Relaxed surfaces of Pd5Pt4 (I4/mmm)

Miller indices refer to the conventional cell with roughly a = 10.1 Å, c = 2.8 Å. A slab's termination, or an adsorbate's site, needn't be the most stable one. Unless it was free, the lattice is the bulk crystal's, which may come from another functional.

A (110) slab (10 Pd and 8 Pt atoms), relaxed in RPBE:
18
Lattice="2.798 0 0 1.399 7.1608 0 0 0 26.2002" pbc="T T F"
Pd 1.399 0 7.047
Pt 2.798 2.4 7.194
Pt 1.399 4.761 7.194
Pd 0 0 9.457
Pd 1.399 2.371 9.576
Pd 2.798 4.79 9.576
Pd 1.399 0 11.871
Pt 2.797 2.374 11.914
Pt 1.4 4.787 11.914
Pd 0 0 14.329
Pt 1.398 2.374 14.286
Pt 2.799 4.787 14.286
Pd 2.798 2.371 16.624
Pd 1.399 4.79 16.624
Pd 1.399 0 16.744
Pt 1.399 2.4 19.007
Pt 2.798 4.761 19.007
Pd 0 0 19.153

A (110) slab with O added as an adsorbate (1 O, 30 Pd and 24 Pt atoms), relaxed in RPBE with the first 27 atoms held:
55
Lattice="4.197 7.1608 0 -4.197 7.1608 0 0 0 26.2002" pbc="T T F"
Pd -2.798 7.161 5.797
Pd 0 7.161 5.797
Pd 2.798 7.161 5.797
Pt 0 2.4 5.944
Pt -1.399 4.761 5.944
Pt 1.399 4.761 5.944
Pt -1.399 9.56 5.944
Pt 1.399 9.56 5.944
Pt 0 11.922 5.944
Pd 0 0 8.207
Pd -1.399 7.161 8.207
Pd 1.399 7.161 8.207
Pd -2.798 4.79 8.326
Pd 0 4.79 8.326
Pd 2.798 4.79 8.326
Pd -2.798 9.532 8.326
Pd 0 9.532 8.326
Pd 2.798 9.532 8.326
Pd -2.798 7.161 10.621
Pd 0 7.161 10.621
Pd 2.798 7.161 10.621
Pt -0.001 2.374 10.664
Pt -1.398 4.787 10.664
Pt 1.4 4.787 10.664
Pt -1.4 9.535 10.664
Pt 1.398 9.535 10.664
Pt 0.001 11.947 10.664
Pd 0 0.635 13
Pt -1.401 3.013 13.022
Pt 1.399 3.012 13.013
Pt -2.798 5.417 13.004
Pt -0.004 5.42 12.994
Pt 2.802 5.42 12.993
Pd -1.399 7.796 13
Pd 1.399 7.795 13.007
Pt 0.002 10.174 13.022
Pd -0.002 3.772 15.312
Pd -1.387 6.182 15.326
Pd 1.399 6.178 15.296
Pd -2.798 8.561 15.348
Pd -1.397 10.933 15.312
Pd -0.012 13.343 15.326
Pd 0.001 8.557 15.36
Pd 2.797 8.557 15.36
Pd 1.399 10.926 15.352
Pt 1.399 4.53 17.602
Pt -2.798 6.924 17.647
Pd 0.014 2.188 17.71
Pt -1.398 4.561 17.651
Pt -0.098 6.889 17.728
Pt 2.896 6.889 17.727
Pd -1.413 9.349 17.71
Pt -0.001 11.722 17.651
Pd 1.399 9.406 17.783
O 1.399 7.633 18.837

A (110) slab with O added as an adsorbate (1 O, 30 Pd and 24 Pt atoms), relaxed in RPBE with the first 27 atoms held:
55
Lattice="4.197 7.1608 0 -4.197 7.1608 0 0 0 26.2002" pbc="T T F"
Pd -2.798 7.161 5.797
Pd 0 7.161 5.797
Pd 2.798 7.161 5.797
Pt 0 2.4 5.944
Pt -1.399 4.761 5.944
Pt 1.399 4.761 5.944
Pt -1.399 9.56 5.944
Pt 1.399 9.56 5.944
Pt 0 11.922 5.944
Pd 0 0 8.207
Pd -1.399 7.161 8.207
Pd 1.399 7.161 8.207
Pd -2.798 4.79 8.326
Pd 0 4.79 8.326
Pd 2.798 4.79 8.326
Pd -2.798 9.532 8.326
Pd 0 9.532 8.326
Pd 2.798 9.532 8.326
Pd -2.798 7.161 10.621
Pd 0 7.161 10.621
Pd 2.798 7.161 10.621
Pt -0.001 2.374 10.664
Pt -1.398 4.787 10.664
Pt 1.4 4.787 10.664
Pt -1.4 9.535 10.664
Pt 1.398 9.535 10.664
Pt 0.001 11.947 10.664
Pt -0.001 4.178 13.023
Pd 1.395 6.548 12.994
Pd -1.399 6.552 13.02
Pt -2.793 8.929 12.994
Pt -0.005 8.929 12.994
Pt 2.798 8.93 12.979
Pt -1.399 11.334 13.036
Pt 1.4 11.339 13.023
Pd 0.004 13.709 12.994
Pd 0.002 1.034 15.261
Pd -1.399 3.441 15.315
Pd 1.4 3.437 15.343
Pd -1.399 8.217 15.336
Pd 1.397 8.195 15.261
Pd -0.001 10.598 15.343
Pd -2.807 5.805 15.396
Pd 0.009 5.805 15.396
Pd 2.798 5.807 15.35
Pt -0.032 2.639 17.616
Pt -2.804 7.449 17.638
Pt 0.006 7.449 17.638
Pt 2.798 7.465 17.591
Pt 1.431 9.8 17.616
Pd -1.399 5.043 17.749
Pd 1.353 5.076 17.79
Pt -1.399 9.717 17.769
Pd 0.046 12.237 17.79
O -1.399 11.309 18.912

A (110) slab with O added as an adsorbate (1 O, 30 Pd and 24 Pt atoms), relaxed in RPBE with the first 27 atoms held:
55
Lattice="4.197 7.1608 0 -4.197 7.1608 0 0 0 26.2002" pbc="T T F"
Pd -2.798 7.161 5.797
Pd 0 7.161 5.797
Pd 2.798 7.161 5.797
Pt 0 2.4 5.944
Pt -1.399 4.761 5.944
Pt 1.399 4.761 5.944
Pt -1.399 9.56 5.944
Pt 1.399 9.56 5.944
Pt 0 11.922 5.944
Pd 0 0 8.207
Pd -1.399 7.161 8.207
Pd 1.399 7.161 8.207
Pd -2.798 4.79 8.326
Pd 0 4.79 8.326
Pd 2.798 4.79 8.326
Pd -2.798 9.532 8.326
Pd 0 9.532 8.326
Pd 2.798 9.532 8.326
Pd -2.798 7.161 10.621
Pd 0 7.161 10.621
Pd 2.798 7.161 10.621
Pt -0.001 2.374 10.664
Pt -1.398 4.787 10.664
Pt 1.4 4.787 10.664
Pt -1.4 9.535 10.664
Pt 1.398 9.535 10.664
Pt 0.001 11.947 10.664
Pd -0.006 0.612 13.03
Pt -1.399 2.992 13.003
Pt 1.395 2.99 12.99
Pt -2.801 5.409 13.008
Pt 0.003 5.409 13.008
Pt 2.798 5.406 13.007
Pd -1.399 7.776 13.006
Pd 1.405 7.773 13.03
Pt 0.003 10.151 12.99
Pd 0.002 3.731 15.293
Pd -1.399 6.132 15.333
Pd -1.399 10.897 15.271
Pd 1.397 10.891 15.293
Pd 1.39 6.137 15.39
Pd -2.8 8.514 15.363
Pd 0.002 8.514 15.363
Pd 2.798 8.532 15.437
Pd 0.01 13.298 15.39
Pt 1.437 2.973 17.636
Pt -0.037 10.134 17.636
Pt -1.399 2.925 17.692
Pt 2.798 5.346 17.7
Pt -2.898 5.395 17.727
Pt 0.1 5.395 17.727
Pd -1.399 7.748 17.726
Pd -0.001 0.6 17.794
Pd 1.4 7.761 17.794
O -1.399 4.611 18.857

A (110) slab (30 Pd and 24 Pt atoms), relaxed in RPBE with the first 27 atoms held:
54
Lattice="4.197 7.1608 0 -4.197 7.1608 0 0 0 26.2002" pbc="T T F"
Pd -2.798 7.161 5.797
Pd 0 7.161 5.797
Pd 2.798 7.161 5.797
Pt 0 2.4 5.944
Pt -1.399 4.761 5.944
Pt 1.399 4.761 5.944
Pt -1.399 9.56 5.944
Pt 1.399 9.56 5.944
Pt 0 11.922 5.944
Pd 0 0 8.207
Pd -1.399 7.161 8.207
Pd 1.399 7.161 8.207
Pd -2.798 4.79 8.326
Pd 0 4.79 8.326
Pd 2.798 4.79 8.326
Pd -2.798 9.532 8.326
Pd 0 9.532 8.326
Pd 2.798 9.532 8.326
Pd -2.798 7.161 10.621
Pd 0 7.161 10.621
Pd 2.798 7.161 10.621
Pt -0.001 2.374 10.664
Pt -1.398 4.787 10.664
Pt 1.4 4.787 10.664
Pt -1.4 9.535 10.664
Pt 1.398 9.535 10.664
Pt 0.001 11.947 10.664
Pd 0.001 0.619 13.02
Pt -1.399 2.993 12.998
Pt 1.399 2.993 12.998
Pt -2.797 5.41 13.003
Pt 0 5.41 13.003
Pt 2.798 5.41 13.003
Pd -1.399 7.78 13.022
Pd 1.399 7.78 13.02
Pt 0 10.154 12.998
Pd 0 3.725 15.29
Pd -1.399 6.132 15.345
Pd 1.4 6.132 15.34
Pd -1.399 10.885 15.291
Pd 1.399 10.886 15.29
Pd -0.001 13.293 15.34
Pd -2.798 8.511 15.39
Pd 0 8.511 15.39
Pd 2.798 8.511 15.385
Pt -1.399 3.011 17.654
Pt 1.398 3.012 17.658
Pt -2.8 5.362 17.661
Pt 0.002 5.361 17.661
Pt 2.798 5.359 17.664
Pt 0.001 10.173 17.658
Pd 0.001 0.595 17.768
Pd -1.399 7.757 17.775
Pd 1.398 7.756 17.768

A (110) slab with CO added as an adsorbate (1 C, 1 O, 30 Pd and 24 Pt atoms), relaxed in RPBE with the first 27 atoms held:
56
Lattice="4.197 7.1608 0 -4.197 7.1608 0 0 0 26.2002" pbc="T T F"
Pd -2.798 7.161 5.797
Pd 0 7.161 5.797
Pd 2.798 7.161 5.797
Pt 0 2.4 5.944
Pt -1.399 4.761 5.944
Pt 1.399 4.761 5.944
Pt -1.399 9.56 5.944
Pt 1.399 9.56 5.944
Pt 0 11.922 5.944
Pd 0 0 8.207
Pd -1.399 7.161 8.207
Pd 1.399 7.161 8.207
Pd -2.798 4.79 8.326
Pd 0 4.79 8.326
Pd 2.798 4.79 8.326
Pd -2.798 9.532 8.326
Pd 0 9.532 8.326
Pd 2.798 9.532 8.326
Pd -2.798 7.161 10.621
Pd 0 7.161 10.621
Pd 2.798 7.161 10.621
Pt -0.001 2.374 10.664
Pt -1.398 4.787 10.664
Pt 1.4 4.787 10.664
Pt -1.4 9.535 10.664
Pt 1.398 9.535 10.664
Pt 0.001 11.947 10.664
Pt -0.001 4.16 13.034
Pd -1.397 6.537 12.984
Pd 1.398 6.536 12.996
Pt -2.799 8.917 12.999
Pt -0.003 8.917 12.999
Pt 2.8 8.917 12.999
Pt -1.399 11.32 13.034
Pt 1.399 11.321 13.009
Pd -0.003 13.698 12.983
Pd -0.003 1.018 15.29
Pd -2.799 5.779 15.32
Pd -1.399 8.179 15.29
Pd 1.397 8.17 15.277
Pd -1.398 3.407 15.351
Pd 1.398 3.41 15.366
Pd 0 5.782 15.359
Pd 2.796 5.782 15.359
Pd -0.003 10.567 15.351
Pt -2.801 7.385 17.587
Pt -0.003 7.423 17.617
Pt 2.795 7.423 17.617
Pd -1.417 5.025 17.717
Pt 1.398 9.782 17.652
Pd 0.013 12.186 17.717
Pt -0.019 2.61 17.771
Pd 1.396 5.035 17.795
Pt -1.383 9.771 17.771
C 1.398 3.286 19.114
O 1.398 3.37 20.302

A (110) slab with CO added as an adsorbate (1 C, 1 O, 30 Pd and 24 Pt atoms), relaxed in RPBE with the first 27 atoms held:
56
Lattice="4.197 7.1608 0 -4.197 7.1608 0 0 0 26.2002" pbc="T T F"
Pd -2.798 7.161 5.797
Pd 0 7.161 5.797
Pd 2.798 7.161 5.797
Pt 0 2.4 5.944
Pt -1.399 4.761 5.944
Pt 1.399 4.761 5.944
Pt -1.399 9.56 5.944
Pt 1.399 9.56 5.944
Pt 0 11.922 5.944
Pd 0 0 8.207
Pd -1.399 7.161 8.207
Pd 1.399 7.161 8.207
Pd -2.798 4.79 8.326
Pd 0 4.79 8.326
Pd 2.798 4.79 8.326
Pd -2.798 9.532 8.326
Pd 0 9.532 8.326
Pd 2.798 9.532 8.326
Pd -2.798 7.161 10.621
Pd 0 7.161 10.621
Pd 2.798 7.161 10.621
Pt -0.001 2.374 10.664
Pt -1.398 4.787 10.664
Pt 1.4 4.787 10.664
Pt -1.4 9.535 10.664
Pt 1.398 9.535 10.664
Pt 0.001 11.947 10.664
Pt 0.001 4.187 13.023
Pd -1.399 6.56 12.994
Pd 1.399 6.558 12.998
Pt -2.793 8.941 12.996
Pt -0.005 8.941 12.996
Pt 2.798 8.941 12.986
Pt -1.399 11.345 13.046
Pt 1.398 11.347 13.023
Pd 0 13.718 12.998
Pd 0.002 1.046 15.267
Pd -1.399 3.449 15.324
Pd -1.399 8.222 15.311
Pd 1.397 8.207 15.267
Pd 1.399 3.451 15.36
Pd -2.8 5.819 15.372
Pd 0.002 5.819 15.372
Pd 2.798 5.817 15.377
Pd 0.001 10.611 15.36
Pt -0.025 2.659 17.636
Pt -2.806 7.468 17.622
Pt 0.008 7.467 17.622
Pt 2.798 7.484 17.604
Pt 1.424 9.82 17.636
Pd -1.399 5.062 17.736
Pd 1.395 5.069 17.826
Pt -1.399 9.792 17.784
Pd 0.004 12.23 17.826
C -1.399 11.286 19.141
O -1.399 11.379 20.325

A (110) slab with CO added as an adsorbate (1 C, 1 O, 30 Pd and 24 Pt atoms), relaxed in RPBE with the first 27 atoms held:
56
Lattice="4.197 7.1608 0 -4.197 7.1608 0 0 0 26.2002" pbc="T T F"
Pd -2.798 7.161 5.797
Pd 0 7.161 5.797
Pd 2.798 7.161 5.797
Pt 0 2.4 5.944
Pt -1.399 4.761 5.944
Pt 1.399 4.761 5.944
Pt -1.399 9.56 5.944
Pt 1.399 9.56 5.944
Pt 0 11.922 5.944
Pd 0 0 8.207
Pd -1.399 7.161 8.207
Pd 1.399 7.161 8.207
Pd -2.798 4.79 8.326
Pd 0 4.79 8.326
Pd 2.798 4.79 8.326
Pd -2.798 9.532 8.326
Pd 0 9.532 8.326
Pd 2.798 9.532 8.326
Pd -2.798 7.161 10.621
Pd 0 7.161 10.621
Pd 2.798 7.161 10.621
Pt -0.001 2.374 10.664
Pt -1.398 4.787 10.664
Pt 1.4 4.787 10.664
Pt -1.4 9.535 10.664
Pt 1.398 9.535 10.664
Pt 0.001 11.947 10.664
Pd -0.003 0.62 13
Pt -1.399 2.995 13.004
Pt 1.397 2.996 13.031
Pt -2.801 5.4 12.992
Pt 0.004 5.399 12.992
Pt 2.798 5.4 13.01
Pd -1.399 7.782 12.989
Pd 1.402 7.781 13
Pt 0.002 10.157 13.031
Pd 0.001 3.745 15.349
Pd -1.399 6.142 15.262
Pd 1.401 6.14 15.303
Pd -2.8 8.535 15.349
Pd 0.002 8.535 15.349
Pd 1.398 10.905 15.348
Pd -0.002 13.301 15.303
Pd 2.798 8.53 15.372
Pd -1.399 10.907 15.361
Pt -1.398 4.527 17.649
Pt -2.773 6.899 17.605
Pt -0.026 6.899 17.604
Pd 0 2.125 17.737
Pt 1.367 4.509 17.747
Pt 2.797 6.914 17.713
Pd -1.399 9.274 17.724
Pd 1.4 9.286 17.737
Pt 0.033 11.67 17.746
C 2.801 5.276 19.077
O 2.8 5.298 20.27

A (110) slab with CO added as an adsorbate (1 C, 1 O, 30 Pd and 24 Pt atoms), relaxed in RPBE with the first 27 atoms held:
56
Lattice="4.197 7.1608 0 -4.197 7.1608 0 0 0 26.2002" pbc="T T F"
Pd -2.798 7.161 5.797
Pd 0 7.161 5.797
Pd 2.798 7.161 5.797
Pt 0 2.4 5.944
Pt -1.399 4.761 5.944
Pt 1.399 4.761 5.944
Pt -1.399 9.56 5.944
Pt 1.399 9.56 5.944
Pt 0 11.922 5.944
Pd 0 0 8.207
Pd -1.399 7.161 8.207
Pd 1.399 7.161 8.207
Pd -2.798 4.79 8.326
Pd 0 4.79 8.326
Pd 2.798 4.79 8.326
Pd -2.798 9.532 8.326
Pd 0 9.532 8.326
Pd 2.798 9.532 8.326
Pd -2.798 7.161 10.621
Pd 0 7.161 10.621
Pd 2.798 7.161 10.621
Pt -0.001 2.374 10.664
Pt -1.398 4.787 10.664
Pt 1.4 4.787 10.664
Pt -1.4 9.535 10.664
Pt 1.398 9.535 10.664
Pt 0.001 11.947 10.664
Pt -2.799 4.784 13.025
Pt 0.003 4.786 13.031
Pt -0.003 9.535 13.031
Pt 2.799 9.538 13.025
Pd 0 0 13.088
Pt 2.8 4.784 13.058
Pd -1.401 7.16 13.077
Pd 1.401 7.161 13.077
Pt -2.8 9.538 13.058
Pd 0.007 2.374 15.41
Pd -1.405 4.789 15.352
Pd 1.399 4.786 15.403
Pd -1.399 9.536 15.403
Pd 1.405 9.533 15.352
Pd -0.007 11.947 15.41
Pd -2.799 7.167 15.503
Pd 0 7.161 15.485
Pd 2.799 7.155 15.503
Pt -0.054 4.791 17.739
Pt 0.054 9.531 17.739
Pt -1.405 2.397 17.756
Pt -2.792 4.764 17.756
Pd 0 0 17.914
Pt 1.382 2.378 17.908
Pd -1.398 7.166 17.895
Pd 1.398 7.155 17.895
Pt -1.382 11.944 17.908
C 2.099 3.58 19.348
O 2.099 3.58 20.53

A (110) slab with CO added as an adsorbate (1 C, 1 O, 30 Pd and 24 Pt atoms), relaxed in RPBE with the first 27 atoms held:
56
Lattice="4.197 7.1608 0 -4.197 7.1608 0 0 0 26.2002" pbc="T T F"
Pd -2.798 7.161 5.797
Pd 0 7.161 5.797
Pd 2.798 7.161 5.797
Pt 0 2.4 5.944
Pt -1.399 4.761 5.944
Pt 1.399 4.761 5.944
Pt -1.399 9.56 5.944
Pt 1.399 9.56 5.944
Pt 0 11.922 5.944
Pd 0 0 8.207
Pd -1.399 7.161 8.207
Pd 1.399 7.161 8.207
Pd -2.798 4.79 8.326
Pd 0 4.79 8.326
Pd 2.798 4.79 8.326
Pd -2.798 9.532 8.326
Pd 0 9.532 8.326
Pd 2.798 9.532 8.326
Pd -2.798 7.161 10.621
Pd 0 7.161 10.621
Pd 2.798 7.161 10.621
Pt -0.001 2.374 10.664
Pt -1.398 4.787 10.664
Pt 1.4 4.787 10.664
Pt -1.4 9.535 10.664
Pt 1.398 9.535 10.664
Pt 0.001 11.947 10.664
Pd -0.005 0.597 13.025
Pt -1.399 2.977 13.014
Pt 1.4 2.975 13.024
Pt -2.801 5.383 12.985
Pt 0.004 5.383 12.986
Pt 2.798 5.384 13.019
Pd -1.399 7.763 12.992
Pd 1.404 7.758 13.025
Pt -0.001 10.136 13.024
Pd -0.001 3.711 15.317
Pd -1.399 6.113 15.259
Pd 1.416 6.123 15.345
Pd -1.4 10.871 15.335
Pd 1.4 10.872 15.317
Pd -0.017 13.283 15.345
Pd -2.797 8.501 15.361
Pd -0.001 8.501 15.361
Pd 2.798 8.493 15.41
Pt -1.399 4.487 17.635
Pt 1.382 4.469 17.63
Pt -2.76 6.849 17.618
Pt -0.04 6.849 17.618
Pt 0.017 11.63 17.63
Pd 0.016 2.12 17.731
Pd -1.399 9.265 17.736
Pd 1.383 9.28 17.731
Pt 2.797 6.868 17.823
C 2.797 6.981 19.665
O 2.792 7.032 20.82

A (110) slab (30 Pd and 24 Pt atoms), relaxed in RPBE with the first 27 atoms held:
54
Lattice="4.197 7.1608 0 -4.197 7.1608 0 0 0 26.2002" pbc="T T F"
Pd -2.798 7.161 5.797
Pd 0 7.161 5.797
Pd 2.798 7.161 5.797
Pt 0 2.4 5.944
Pt -1.399 4.761 5.944
Pt 1.399 4.761 5.944
Pt -1.399 9.56 5.944
Pt 1.399 9.56 5.944
Pt 0 11.922 5.944
Pd 0 0 8.207
Pd -1.399 7.161 8.207
Pd 1.399 7.161 8.207
Pd -2.798 4.79 8.326
Pd 0 4.79 8.326
Pd 2.798 4.79 8.326
Pd -2.798 9.532 8.326
Pd 0 9.532 8.326
Pd 2.798 9.532 8.326
Pd -2.798 7.161 10.621
Pd 0 7.161 10.621
Pd 2.798 7.161 10.621
Pt -0.001 2.374 10.664
Pt -1.398 4.787 10.664
Pt 1.4 4.787 10.664
Pt -1.4 9.535 10.664
Pt 1.398 9.535 10.664
Pt 0.001 11.947 10.664
Pt -2.798 4.786 13.043
Pt 0 4.786 13.042
Pt 2.798 4.786 13.042
Pt -2.798 9.535 13.042
Pt 0 9.536 13.042
Pt 2.798 9.536 13.043
Pd 0 0 13.084
Pd -1.399 7.161 13.084
Pd 1.399 7.161 13.084
Pd 0 2.371 15.382
Pd -1.398 4.79 15.384
Pd 1.399 4.789 15.383
Pd -1.399 9.532 15.383
Pd 1.398 9.532 15.384
Pd 0 11.95 15.382
Pd -2.798 7.161 15.499
Pd 0 7.161 15.5
Pd 2.798 7.16 15.499
Pt -1.398 2.401 17.757
Pt 1.398 2.399 17.755
Pt 0.001 4.761 17.756
Pt -0.001 9.561 17.756
Pt -1.398 11.923 17.755
Pt 1.398 11.921 17.757
Pd 0 0 17.899
Pd -1.399 7.161 17.9
Pd 1.399 7.161 17.9

A (110) slab with H added as an adsorbate (1 H, 30 Pd and 24 Pt atoms), relaxed in RPBE with the first 27 atoms held:
55
Lattice="4.197 7.1608 0 -4.197 7.1608 0 0 0 26.2002" pbc="T T F"
Pd -2.798 7.161 5.797
Pd 0 7.161 5.797
Pd 2.798 7.161 5.797
Pt 0 2.4 5.944
Pt -1.399 4.761 5.944
Pt 1.399 4.761 5.944
Pt -1.399 9.56 5.944
Pt 1.399 9.56 5.944
Pt 0 11.922 5.944
Pd 0 0 8.207
Pd -1.399 7.161 8.207
Pd 1.399 7.161 8.207
Pd -2.798 4.79 8.326
Pd 0 4.79 8.326
Pd 2.798 4.79 8.326
Pd -2.798 9.532 8.326
Pd 0 9.532 8.326
Pd 2.798 9.532 8.326
Pd -2.798 7.161 10.621
Pd 0 7.161 10.621
Pd 2.798 7.161 10.621
Pt -0.001 2.374 10.664
Pt -1.398 4.787 10.664
Pt 1.4 4.787 10.664
Pt -1.4 9.535 10.664
Pt 1.398 9.535 10.664
Pt 0.001 11.947 10.664
Pd -0.001 0.617 13.003
Pt -1.399 2.992 13.028
Pt 1.399 2.992 13.028
Pt -2.798 5.396 12.98
Pt 0 5.399 12.993
Pt 2.799 5.399 12.993
Pd -1.398 7.778 13.003
Pd 1.399 7.777 13.011
Pt 0 10.153 13.028
Pd -0.001 3.745 15.334
Pd -1.398 6.147 15.284
Pd 1.399 6.149 15.302
Pd -1.398 10.906 15.334
Pd 1.399 10.904 15.338
Pd -0.001 13.307 15.284
Pd -2.798 8.532 15.364
Pd 0 8.532 15.377
Pd 2.798 8.532 15.377
Pt -1.397 4.531 17.642
Pt 1.399 4.516 17.636
Pt -2.798 6.89 17.624
Pt -0.002 11.692 17.642
Pd 0.008 2.148 17.74
Pt -0.039 6.881 17.675
Pt 2.837 6.881 17.675
Pd -1.407 9.308 17.74
Pd 1.399 9.332 17.764
H 1.399 7.551 18.542

A (110) slab with H added as an adsorbate (1 H, 30 Pd and 24 Pt atoms), relaxed in RPBE with the first 27 atoms held:
55
Lattice="4.197 7.1608 0 -4.197 7.1608 0 0 0 26.2002" pbc="T T F"
Pd -2.798 7.161 5.797
Pd 0 7.161 5.797
Pd 2.798 7.161 5.797
Pt 0 2.4 5.944
Pt -1.399 4.761 5.944
Pt 1.399 4.761 5.944
Pt -1.399 9.56 5.944
Pt 1.399 9.56 5.944
Pt 0 11.922 5.944
Pd 0 0 8.207
Pd -1.399 7.161 8.207
Pd 1.399 7.161 8.207
Pd -2.798 4.79 8.326
Pd 0 4.79 8.326
Pd 2.798 4.79 8.326
Pd -2.798 9.532 8.326
Pd 0 9.532 8.326
Pd 2.798 9.532 8.326
Pd -2.798 7.161 10.621
Pd 0 7.161 10.621
Pd 2.798 7.161 10.621
Pt -0.001 2.374 10.664
Pt -1.398 4.787 10.664
Pt 1.4 4.787 10.664
Pt -1.4 9.535 10.664
Pt 1.398 9.535 10.664
Pt 0.001 11.947 10.664
Pt 0 4.173 13.032
Pd -1.399 6.548 12.994
Pd 1.4 6.549 12.999
Pt -2.8 8.929 12.992
Pt 0.002 8.929 12.992
Pt 2.798 8.929 13.002
Pt -1.399 11.335 13.013
Pt 1.399 11.334 13.032
Pd -0.001 13.71 12.999
Pd -0.001 1.033 15.294
Pd 1.4 3.43 15.34
Pd -1.399 8.191 15.271
Pd 1.4 8.194 15.294
Pd -0.001 10.591 15.34
Pd -1.399 3.428 15.36
Pd -2.798 5.801 15.358
Pd 0 5.801 15.358
Pd 2.798 5.802 15.363
Pt -2.785 7.44 17.614
Pt -0.014 7.44 17.614
Pt -1.399 9.806 17.645
Pt 0.043 2.665 17.69
Pd 1.399 5.046 17.736
Pd -1.399 5.051 17.737
Pt 2.798 7.413 17.654
Pt 1.356 9.826 17.69
Pd 0 12.207 17.736
H 2.799 9.082 18.559

A (110) slab with H added as an adsorbate (1 H, 30 Pd and 24 Pt atoms), relaxed in RPBE with the first 27 atoms held:
55
Lattice="4.197 7.1608 0 -4.197 7.1608 0 0 0 26.2002" pbc="T T F"
Pd -2.798 7.161 5.797
Pd 0 7.161 5.797
Pd 2.798 7.161 5.797
Pt 0 2.4 5.944
Pt -1.399 4.761 5.944
Pt 1.399 4.761 5.944
Pt -1.399 9.56 5.944
Pt 1.399 9.56 5.944
Pt 0 11.922 5.944
Pd 0 0 8.207
Pd -1.399 7.161 8.207
Pd 1.399 7.161 8.207
Pd -2.798 4.79 8.326
Pd 0 4.79 8.326
Pd 2.798 4.79 8.326
Pd -2.798 9.532 8.326
Pd 0 9.532 8.326
Pd 2.798 9.532 8.326
Pd -2.798 7.161 10.621
Pd 0 7.161 10.621
Pd 2.798 7.161 10.621
Pt -0.001 2.374 10.664
Pt -1.398 4.787 10.664
Pt 1.4 4.787 10.664
Pt -1.4 9.535 10.664
Pt 1.398 9.535 10.664
Pt 0.001 11.947 10.664
Pt -2.796 4.785 13.03
Pt 0.004 4.786 13.037
Pt 2.798 4.785 13.049
Pt -2.798 9.537 13.049
Pt -0.004 9.536 13.037
Pt 2.796 9.536 13.03
Pd 0 0 13.085
Pd -1.4 7.16 13.079
Pd 1.4 7.161 13.079
Pd -0.005 2.374 15.386
Pd -1.401 4.791 15.366
Pd 1.399 4.783 15.395
Pd -1.399 9.538 15.395
Pd 1.401 9.531 15.366
Pd 0.005 11.947 15.386
Pd -2.799 7.169 15.501
Pd 0 7.161 15.488
Pd 2.799 7.153 15.501
Pt -0.029 4.775 17.746
Pt 0.029 9.547 17.746
Pt -1.402 2.4 17.754
Pt 1.381 2.361 17.82
Pt 1.402 11.922 17.754
Pt -1.381 11.961 17.82
Pd 0 0 17.911
Pd -1.396 7.161 17.893
Pd 1.396 7.161 17.893
H 2.099 3.58 18.832

A (110) slab with H added as an adsorbate (1 H, 30 Pd and 24 Pt atoms), relaxed in RPBE with the first 27 atoms held:
55
Lattice="4.197 7.1608 0 -4.197 7.1608 0 0 0 26.2002" pbc="T T F"
Pd -2.798 7.161 5.797
Pd 0 7.161 5.797
Pd 2.798 7.161 5.797
Pt 0 2.4 5.944
Pt -1.399 4.761 5.944
Pt 1.399 4.761 5.944
Pt -1.399 9.56 5.944
Pt 1.399 9.56 5.944
Pt 0 11.922 5.944
Pd 0 0 8.207
Pd -1.399 7.161 8.207
Pd 1.399 7.161 8.207
Pd -2.798 4.79 8.326
Pd 0 4.79 8.326
Pd 2.798 4.79 8.326
Pd -2.798 9.532 8.326
Pd 0 9.532 8.326
Pd 2.798 9.532 8.326
Pd -2.798 7.161 10.621
Pd 0 7.161 10.621
Pd 2.798 7.161 10.621
Pt -0.001 2.374 10.664
Pt -1.398 4.787 10.664
Pt 1.4 4.787 10.664
Pt -1.4 9.535 10.664
Pt 1.398 9.535 10.664
Pt 0.001 11.947 10.664
Pt 0.001 4.178 13.028
Pd -1.399 6.552 12.99
Pd 1.399 6.552 12.997
Pt -2.796 8.934 12.994
Pt -0.003 8.934 12.994
Pt 2.798 8.934 12.989
Pt -1.399 11.339 13.04
Pt 1.398 11.339 13.028
Pd 0 13.713 12.997
Pd 0.001 1.042 15.273
Pd -1.399 3.442 15.334
Pd -1.399 8.209 15.289
Pd 1.398 8.203 15.273
Pd 1.4 3.445 15.357
Pd -2.798 5.815 15.363
Pd 0 5.815 15.363
Pd 2.798 5.815 15.372
Pd 0 10.606 15.357
Pt -0.014 2.662 17.643
Pt -2.801 7.463 17.616
Pt 0.003 7.463 17.616
Pt 2.798 7.476 17.611
Pt 1.413 9.822 17.643
Pd -1.399 5.059 17.739
Pt -1.399 9.791 17.707
Pd 1.38 5.077 17.776
Pd 0.019 12.238 17.776
H -1.399 11.271 18.601

A (110) slab with OH added as an adsorbate (1 H, 1 O, 30 Pd and 24 Pt atoms), relaxed in RPBE with the first 27 atoms held:
56
Lattice="4.197 7.1608 0 -4.197 7.1608 0 0 0 26.2002" pbc="T T F"
Pd -2.798 7.161 5.797
Pd 0 7.161 5.797
Pd 2.798 7.161 5.797
Pt 0 2.4 5.944
Pt -1.399 4.761 5.944
Pt 1.399 4.761 5.944
Pt -1.399 9.56 5.944
Pt 1.399 9.56 5.944
Pt 0 11.922 5.944
Pd 0 0 8.207
Pd -1.399 7.161 8.207
Pd 1.399 7.161 8.207
Pd -2.798 4.79 8.326
Pd 0 4.79 8.326
Pd 2.798 4.79 8.326
Pd -2.798 9.532 8.326
Pd 0 9.532 8.326
Pd 2.798 9.532 8.326
Pd -2.798 7.161 10.621
Pd 0 7.161 10.621
Pd 2.798 7.161 10.621
Pt -0.001 2.374 10.664
Pt -1.398 4.787 10.664
Pt 1.4 4.787 10.664
Pt -1.4 9.535 10.664
Pt 1.398 9.535 10.664
Pt 0.001 11.947 10.664
Pd -0.006 0.59 13.007
Pt -1.4 2.955 13.038
Pt 1.399 2.959 13.03
Pt -2.798 5.365 12.985
Pt 0.001 5.365 12.985
Pt 2.798 5.365 12.985
Pd -1.393 7.751 13.007
Pd 1.399 7.756 13.029
Pt 0.001 10.116 13.038
Pd -0.001 3.667 15.337
Pd -1.393 6.066 15.261
Pd 1.399 6.084 15.261
Pd -1.398 10.827 15.337
Pd 1.399 10.827 15.344
Pd -0.006 13.227 15.261
Pd -2.798 8.456 15.363
Pd -0.018 8.474 15.452
Pd 2.816 8.474 15.452
Pt -1.398 4.402 17.649
Pt 1.399 4.459 17.595
Pt -2.799 6.718 17.569
Pt 0.002 6.752 17.632
Pt 2.795 6.752 17.632
Pt 0 11.563 17.649
Pd -0.004 1.987 17.828
Pd -1.395 9.147 17.828
Pd 1.399 9.179 17.785
O -2.798 9.191 19.463
H 1.398 2.94 19.82
